Relaxed surfaces of Mg2Ge3O8 (P4332)

Miller indices refer to the conventional cell with roughly a = 8.2 Å. A slab's termination, or an adsorbate's site, needn't be the most stable one. Unless it was free, the lattice is the bulk crystal's, which may come from another functional.

A (100) slab (24 Ge, 16 Mg and 64 O atoms), relaxed in r2SCAN:
104
Lattice="8.2498 0 0 0 8.2498 0 0 0 30.8621" pbc="T T F"
Mg 1.759 2.623 7.306
O 0.431 1.332 7.353
O 1.531 4.505 7.701
O 4.587 4.537 7.665
O 5.427 1.222 7.93
Ge 7.222 1.072 8.201
Ge 3.051 5.271 8.256
O 3.098 6.957 8.251
Ge 5.117 2.999 8.405
O 6.918 3.076 8.395
O 7.162 7.498 8.392
O 3.282 2.455 8.452
Mg 4.104 0.101 9.039
Mg 0.046 4.26 9.068
O 2.919 4.781 10.002
O 7.483 1.039 10.131
Ge 7.2 7.202 10.134
O 4.91 2.913 10.242
O 1.119 2.858 10.305
Ge 3.066 2.91 10.304
O 2.835 1.004 10.418
O 7.391 5.417 10.39
O 0.84 7.431 10.473
O 5.363 7.491 10.451
Ge 1.07 0.94 10.627
Mg 2.188 6.182 11.195
Mg 6.271 2.08 11.346
O 2.864 3.209 12.119
O 7.423 3.404 12.2
O 7.123 7.164 12.201
Ge 7.229 5.22 12.292
Ge 5.163 7.276 12.264
O 0.805 1.314 12.368
Ge 1.019 3.155 12.409
O 0.973 5.111 12.401
O 5.416 5.369 12.421
O 3.367 7.077 12.486
O 5.33 0.894 12.581
Mg 4.16 4.127 13.3
Mg 8.2 8.207 13.488
O 1.16 3.341 14.201
O 7.485 5.4 14.196
O 1.317 7.078 14.26
O 5.083 7.338 14.293
Ge 5.147 1.074 14.388
Ge 1.042 5.222 14.404
Ge 3.13 7.241 14.382
O 3.273 0.804 14.522
O 3.033 5.275 14.477
O 4.981 2.879 14.577
O 7.024 0.953 14.656
Mg 2.054 2.059 15.401
Mg 6.196 6.184 15.461
O 1.226 5.078 16.206
O 4.977 4.929 16.34
O 3.269 7.004 16.285
O 5.217 1.15 16.386
Ge 7.207 1.097 16.458
Ge 5.12 3.116 16.48
Ge 3.103 5.198 16.474
O 6.933 2.953 16.602
O 3.167 3.213 16.569
O 0.765 1.275 16.666
O 7.089 7.466 16.661
Mg 0.05 4.082 17.375
Mg 4.09 0.002 17.562
O 2.92 5.019 18.281
O 2.834 1.244 18.441
O 4.883 2.952 18.376
O 7.277 0.986 18.461
O 7.445 5.438 18.494
Ge 7.231 7.28 18.453
Ge 1.021 1.095 18.57
Ge 3.087 3.151 18.598
O 1.127 3.039 18.661
O 5.386 7.334 18.744
O 0.827 7.529 18.663
Mg 1.978 6.205 19.516
Mg 6.062 2.058 19.667
Ge 7.18 5.065 20.236
O 7.409 3.306 20.389
O 2.887 3.366 20.411
O 5.415 5.129 20.444
O 0.858 1.292 20.472
O 3.34 7.037 20.62
Ge 5.184 7.035 20.558
O 7.131 6.983 20.557
Ge 1.049 3.078 20.728
O 0.766 5.164 20.731
O 5.331 0.656 20.86
Mg 8.204 0.136 21.794
Mg 4.146 4.226 21.824
O 4.968 6.58 22.41
O 1.088 3.373 22.47
Ge 3.132 7.124 22.457
O 1.331 7.201 22.467
Ge 5.199 1.146 22.606
O 5.152 2.832 22.611
Ge 1.028 5.196 22.661
O 2.823 5.347 22.932
O 3.663 0.412 23.197
O 6.719 0.38 23.161
O 7.819 5.457 23.509
Mg 6.491 6.748 23.556

A (210) slab (36 Ge, 24 Mg and 96 O atoms), relaxed in r2SCAN with the first 58 atoms held:
156
Lattice="8.2498 0 0 0 18.4472 0 0 0 26.5967" pbc="T T F"
O 2.846 7.128 11.083
O 7.366 16.095 11.292
Mg 4.146 12.923 11.425
Mg 0.021 3.68 11.482
O 3.241 0.507 11.615
O 6.971 9.474 11.824
O 5.304 4.773 11.869
Ge 5.164 9.688 11.922
O 0.941 14.176 11.875
Ge 7.211 14.293 11.908
O 3.183 9.645 12.035
O 0.884 5.341 12.058
O 5.404 14.243 12.138
O 7.071 0.318 12.183
Mg 6.166 6.447 12.404
Mg 2.084 15.709 12.385
O 4.908 7.931 12.627
O 3.269 2.985 12.682
O 7.043 2.941 12.816
Ge 5.156 3.239 12.841
O 1.121 7.72 12.797
Ge 3.101 7.833 12.841
Ge 1.024 12.445 12.841
Ge 7.219 17.067 12.827
O 7.466 12.675 12.891
O 3.004 12.412 12.958
O 5.332 16.908 13.08
O 0.856 17.042 13.125
Mg 8.229 9.252 13.308
Mg 4.104 18.419 13.289
O 4.981 10.628 13.472
O 1.207 10.763 13.517
O 7.129 15.259 13.639
O 3.341 14.996 13.706
Ge 7.226 1.39 13.756
O 5.246 1.504 13.8
Ge 1.031 5.985 13.756
O 2.918 6.283 13.781
Ge 3.094 10.604 13.77
Ge 5.148 15.226 13.756
O 7.394 6.238 13.915
O 0.784 1.293 13.97
Mg 2.041 2.777 14.192
Mg 6.209 11.962 14.211
O 2.946 8.905 14.414
O 5.009 3.883 14.539
O 1.279 13.428 14.459
O 7.308 18.026 14.561
O 1.179 4.451 14.728
Ge 3.086 13.378 14.689
O 5.066 13.495 14.722
Ge 1.039 17.983 14.675
O 2.846 18.197 14.773
O 7.366 8.716 14.982
Mg 4.146 5.544 15.115
Mg 0.021 14.748 15.172
O 3.241 11.576 15.304
O 6.971 2.095 15.513
O 5.096 18.145 6.955
O 7.446 4.874 7.692
Mg 4.563 1.214 8.001
Ge 5.24 16.929 8.147
O 0.81 2.826 8.152
O 5.428 2.98 8.304
O 6.803 16.137 8.313
Ge 7.21 3.229 8.394
O 5.183 12.535 8.445
O 4.525 15.252 8.439
O 7.054 7.749 8.459
O 2.837 17.037 8.456
Mg 6.168 14.115 8.657
Mg 1.824 4.383 8.848
O 3.572 10.113 8.905
Ge 7.241 6.117 9.02
O 6.819 10.393 9.009
O 1.161 14.918 8.996
Ge 5.107 10.967 9.137
O 2.882 1.299 9.187
O 7.371 1.435 9.159
Ge 2.935 15.362 9.225
Ge 0.922 1.401 9.343
O 5.292 5.773 9.289
O 0.924 5.966 9.379
Mg 8.235 16.495 9.509
O 4.916 18.078 9.617
Mg 4.189 7.405 9.668
Ge 7.131 8.9 9.926
O 1.043 18.168 9.901
O 3.341 3.865 9.952
O 7.044 3.993 10.039
Ge 2.995 17.98 10.024
Ge 5.142 4.166 10.083
O 2.928 13.73 10.105
O 0.731 8.688 10.243
Ge 1.078 13.479 10.17
O 7.458 13.664 10.174
O 5.323 8.727 10.286
Mg 2.169 10.114 10.272
Mg 6.163 0.806 10.585
O 1.288 2.411 10.807
O 7.342 6.775 10.838
O 2.982 16.319 10.817
O 4.994 11.274 10.947
O 1.235 11.853 10.933
Ge 3.122 2.287 11.025
O 5.04 2.398 10.993
Ge 0.993 6.947 10.953
Ge 5.118 2.276 15.644
O 0.915 6.825 15.603
Ge 7.247 6.936 15.572
O 0.869 16.396 15.65
O 5.359 15.817 15.664
O 3.217 2.449 15.759
O 5.412 6.812 15.79
O 7.107 11.352 15.78
Mg 2.038 8.417 16.012
O 1.198 0.496 16.31
Mg 6.294 17.557 16.325
O 4.856 0.536 16.354
O 3.333 14.007 16.423
Ge 5.203 14.191 16.426
Ge 1.017 5.058 16.513
O 7.053 13.94 16.492
O 2.919 5.231 16.557
O 7.466 5.359 16.644
Ge 7.12 9.691 16.573
Ge 3.006 0.324 16.67
O 5.168 9.503 16.696
Mg 0.064 1.819 16.929
O 0.791 9.593 16.979
Mg 4.11 11.176 17.088
O 5.049 3.258 17.217
O 1.168 3.45 17.307
Ge 5.047 7.823 17.254
O 3.246 7.789 17.438
O 7.007 7.924 17.41
Ge 7.06 12.309 17.372
Ge 0.982 16.704 17.46
Ge 3.116 3.107 17.577
O 5.286 12.753 17.601
O 2.694 17.277 17.587
Mg 5.949 4.841 17.749
O 7.697 17.558 17.692
Mg 2.043 13.556 17.939
O 2.929 1.475 18.137
O 6.961 10.634 18.141
Ge 3.085 5.994 18.202
O 0.4 12.419 18.158
O 1.058 15.136 18.151
O 1.303 6.243 18.293
O 2.678 11.534 18.284
O 4.935 6.397 18.444
Ge 1.115 10.742 18.45
Mg 0.438 8.01 18.595
O 3.321 4.35 18.905
O 0.971 9.526 19.642

A (110) slab (24 Ge, 16 Mg and 64 O atoms), relaxed in r2SCAN with the first 40 atoms held:
104
Lattice="8.2498 0 0 0 11.667 0 0 0 25.7585" pbc="T T F"
O 4.981 1.388 11.326
O 1.207 1.529 11.326
O 1.279 4.355 11.377
O 4.908 10.228 11.377
Mg 8.229 0.03 11.606
Ge 3.094 1.458 11.617
Mg 6.209 2.887 11.606
Ge 3.086 4.381 11.611
O 5.066 4.502 11.606
Mg 0.021 5.834 11.636
Mg 6.166 8.75 11.636
O 1.121 10.082 11.606
Ge 3.101 10.203 11.611
O 5.304 6.993 11.657
O 0.884 7.591 11.657
O 2.946 0.051 12.765
O 3.241 2.866 12.765
O 3.269 5.554 12.994
O 2.918 9.03 12.994
O 7.043 5.554 13.135
Ge 5.156 5.844 13.064
Ge 1.031 8.739 13.064
O 7.394 9.03 13.135
O 7.366 0.051 13.364
O 7.071 2.866 13.364
Mg 2.084 0.03 14.523
Ge 7.219 1.458 14.512
Mg 4.104 2.887 14.523
Ge 7.226 4.381 14.517
O 5.246 4.502 14.523
Mg 2.041 5.834 14.493
O 5.009 6.993 14.472
O 1.179 7.591 14.472
Mg 4.146 8.75 14.493
O 0.941 10.082 14.523
Ge 7.211 10.203 14.517
O 5.332 1.388 14.802
O 0.856 1.529 14.802
O 0.784 4.355 14.751
O 5.404 10.228 14.751
O 2.758 3.266 6.932
O 3.429 11.318 6.932
O 7.68 3.221 7.138
O 6.757 11.363 7.138
Ge 1.15 3.001 7.428
Ge 5.037 11.583 7.428
O 7.423 5.846 7.542
O 7.014 8.738 7.542
Mg 4.045 2.967 8.466
Ge 7.209 4.354 8.549
Ge 7.228 10.23 8.549
Mg 2.143 11.616 8.466
Ge 7.219 7.292 8.552
O 4.938 1.211 8.658
O 1.25 1.706 8.658
O 1.027 4.259 8.797
O 5.16 10.325 8.797
O 5.409 4.345 8.856
O 5.307 7.142 8.92
O 0.88 7.442 8.92
O 0.779 10.239 8.856
Mg 1.953 5.899 8.964
Mg 4.234 8.685 8.964
O 7.125 5.817 10.038
O 7.313 8.767 10.038
O 7.466 3.123 10.065
Ge 5.224 5.786 10.135
Ge 0.963 8.798 10.135
O 6.971 11.461 10.065
Ge 5.172 0.02 10.191
Ge 1.015 2.896 10.191
O 3.39 5.606 10.165
O 2.797 8.978 10.165
O 3.014 2.929 10.266
O 3.174 11.655 10.266
O 7.277 2.976 15.84
O 7.16 11.608 15.84
O 6.914 5.638 15.984
O 3.191 5.826 16.032
Ge 5.111 5.828 15.973
Ge 1.077 8.756 15.973
O 2.997 8.758 16.032
O 7.523 8.946 15.984
O 2.868 3.058 16.089
O 3.319 11.525 16.089
Ge 5.175 0.113 16.177
Ge 1.012 2.804 16.177
Mg 0.221 5.824 17.023
Mg 5.967 8.76 17.023
O 4.858 4.378 17.242
O 4.937 7.179 17.214
O 1.25 7.405 17.214
O 1.329 10.205 17.242
Mg 0.121 0.062 17.347
Mg 6.067 2.855 17.347
Ge 3.008 4.489 17.29
Ge 3.179 10.095 17.29
O 1.21 4.278 17.419
O 4.978 10.305 17.419
O 5.509 1.126 17.571
O 0.678 1.791 17.571
Ge 3.094 7.292 17.729
O 2.978 5.772 18.619
O 3.209 8.812 18.619
